Relaxed structures: P63/mmc TaS2(0001) on P42/nmc Nb4O5(201)

8 cells of TaS2(0001) on 1 of Nb4O5(201), with [11-20] along [010]; the film is strained by +1.5% and +0.0% in the plane and −0.7% along its normal. The learned potential PET-MAD placed the film on the substrate, for up to three pairs of terminations. DFT then relaxed up to 6 Å on each side of the interface, with the rest of the substrate held and the rest of the film rigid, and the same atoms of each slab alone.

The interface (40 Nb, 50 O, 32 S and 16 Ta atoms), relaxed in r2SCAN+rVV10:
138
Lattice="6.6448 0 0 0 11.6755 0 0 0 38.4" pbc="T T F"
O 1.606 9.018 7.432
O 5.045 9.019 7.426
O 1.429 3.357 7.735
O 5.224 3.361 7.728
O 0.006 5.986 7.727
Nb 3.33 8.091 7.951
Nb 1.879 5.275 8.238
Nb 4.776 5.273 8.234
Nb 0.006 1.928 8.34
Nb 3.329 2.694 8.435
Nb 0.003 8.097 8.611
Nb 1.324 10.725 8.553
Nb 5.332 10.726 8.558
O 1.911 1.095 8.728
O 4.744 1.099 8.728
O 3.326 9.9 9.071
O 1.922 7.257 9.202
O 4.728 7.253 9.203
O 0.005 2.191 10.228
O 1.437 4.956 10.155
O 5.213 4.957 10.159
O 1.44 11.069 10.607
O 5.212 11.07 10.609
Nb 3.326 4.082 10.658
Nb 2.015 1.336 10.935
Nb 4.637 1.334 10.936
Nb 0.002 9.582 10.898
Nb 1.361 6.843 11.162
Nb 5.29 6.841 11.165
Nb 3.325 10.254 11.22
Nb 0.003 4.108 11.457
O 1.889 8.799 11.53
O 4.755 8.797 11.531
O 3.323 6.018 11.734
O 1.887 3.228 11.908
O 4.765 3.227 11.906
O 1.418 0.972 12.893
O 5.227 0.972 12.893
O 0 9.867 13.093
O 1.418 7.087 13.293
O 5.227 7.087 13.293
Nb 3.322 0.129 13.404
Nb 0 5.612 13.649
Nb 1.964 9.058 13.653
Nb 4.681 9.058 13.653
Nb 1.358 2.866 13.899
Nb 5.287 2.866 13.899
Nb 3.322 6.311 13.903
Nb 0 0.119 14.148
O 1.905 4.836 14.259
O 4.74 4.836 14.259
O 3.322 2.056 14.459
O 1.905 10.951 14.659
O 4.74 10.951 14.659
O 1.435 8.721 15.63
O 5.209 8.721 15.63
O 0 5.888 15.838
O 1.419 3.135 16.021
O 5.225 3.135 16.021
Nb 3.322 7.833 16.118
Nb 0 1.668 16.356
Nb 1.948 5.105 16.388
Nb 4.696 5.105 16.388
Nb 3.322 2.37 16.631
Nb 1.335 10.614 16.648
Nb 5.309 10.614 16.648
Nb -0.001 7.867 16.866
O 1.896 0.885 17.003
O 4.748 0.885 17.003
O 3.322 9.765 17.306
O 1.888 6.999 17.359
O 4.756 6.999 17.359
O 1.336 4.776 18.347
O 5.307 4.776 18.347
O 6.644 2.061 18.456
Nb 3.321 3.946 18.901
O 1.44 10.879 18.896
O 5.203 10.879 18.896
Nb 2.007 1.171 19.122
Nb 4.636 1.171 19.122
Nb 6.644 9.34 19.124
Nb 1.414 6.688 19.348
Nb 5.229 6.688 19.348
Nb 3.322 10.015 19.271
O 1.912 8.57 19.536
O 4.731 8.57 19.536
Nb 6.644 3.78 19.569
O 3.321 5.91 19.596
O 1.792 3.017 19.934
O 4.851 3.017 19.934
S 1.676 0.944 21.821
S 4.963 0.944 21.821
S 6.642 9.71 21.822
S 1.611 6.799 21.945
S 5.03 6.799 21.945
S 3.32 9.78 21.865
S 3.321 3.97 21.976
S 6.643 3.998 22.008
Ta 6.642 1.938 23.402
Ta 3.32 2.03 23.41
Ta 3.32 7.811 23.438
Ta 1.601 10.697 23.401
Ta 5.039 10.697 23.402
Ta 1.733 4.871 23.545
Ta 4.909 4.871 23.546
Ta 6.643 7.874 23.49
S 1.666 0.979 24.898
S 4.972 0.98 24.898
S 3.319 9.783 24.91
S 6.643 3.872 24.985
S 1.662 6.861 24.992
S 4.979 6.861 24.992
S 6.642 9.786 25.002
S 3.32 3.859 25.095
S 0.005 0.005 27.938
S 3.327 0.005 27.938
S 1.666 2.924 27.938
S 4.989 2.924 27.938
S 0.005 5.843 27.938
S 3.327 5.843 27.938
S 1.666 8.762 27.938
S 4.989 8.762 27.938
Ta 0.002 1.945 29.475
Ta 3.325 1.945 29.475
Ta 1.664 4.864 29.475
Ta 4.986 4.864 29.475
Ta 0.002 7.783 29.475
Ta 3.325 7.783 29.475
Ta 1.664 10.701 29.475
Ta 4.986 10.701 29.475
S 0.003 0.005 31.028
S 3.326 0.005 31.028
S 1.665 2.924 31.028
S 4.987 2.924 31.028
S 0.003 5.842 31.028
S 3.326 5.842 31.028
S 1.665 8.761 31.028
S 4.987 8.761 31.028

The strained slab of P63/mmc TaS2(0001) alone (32 S and 16 Ta atoms), relaxed in r2SCAN+rVV10:
48
Lattice="6.6448 0 0 0 11.6755 0 0 0 22.4" pbc="T T F"
S 1.64 0.874 6.619
S 4.963 0.874 6.619
S 3.301 3.793 6.619
S 6.624 3.793 6.619
S 1.64 6.712 6.619
S 4.963 6.712 6.619
S 3.301 9.631 6.619
S 6.624 9.631 6.619
Ta 3.3 1.847 8.168
Ta 6.623 1.848 8.168
Ta 1.64 4.766 8.168
Ta 4.961 4.767 8.168
Ta 3.301 7.685 8.168
Ta 6.622 7.686 8.168
Ta 1.64 10.604 8.168
Ta 4.962 10.604 8.168
S 1.639 0.87 9.711
S 4.962 0.87 9.71
S 3.301 3.789 9.711
S 6.623 3.79 9.71
S 1.639 6.708 9.71
S 4.962 6.708 9.711
S 3.3 9.627 9.711
S 6.623 9.627 9.71
S 1.642 2.83 12.684
S 4.965 2.83 12.684
S 3.304 5.749 12.684
S 6.626 5.749 12.684
S 1.642 8.668 12.684
S 4.965 8.668 12.684
S 3.304 11.587 12.684
S 6.626 11.587 12.684
Ta 3.301 1.851 14.221
Ta 6.623 1.851 14.221
Ta 1.64 4.77 14.221
Ta 4.962 4.77 14.221
Ta 3.301 7.688 14.221
Ta 6.623 7.688 14.221
Ta 1.64 10.607 14.221
Ta 4.962 10.607 14.221
S 1.641 2.829 15.774
S 4.963 2.829 15.774
S 3.302 5.748 15.774
S 6.624 5.748 15.774
S 1.641 8.667 15.774
S 4.963 8.667 15.774
S 3.302 11.586 15.774
S 6.624 11.586 15.774
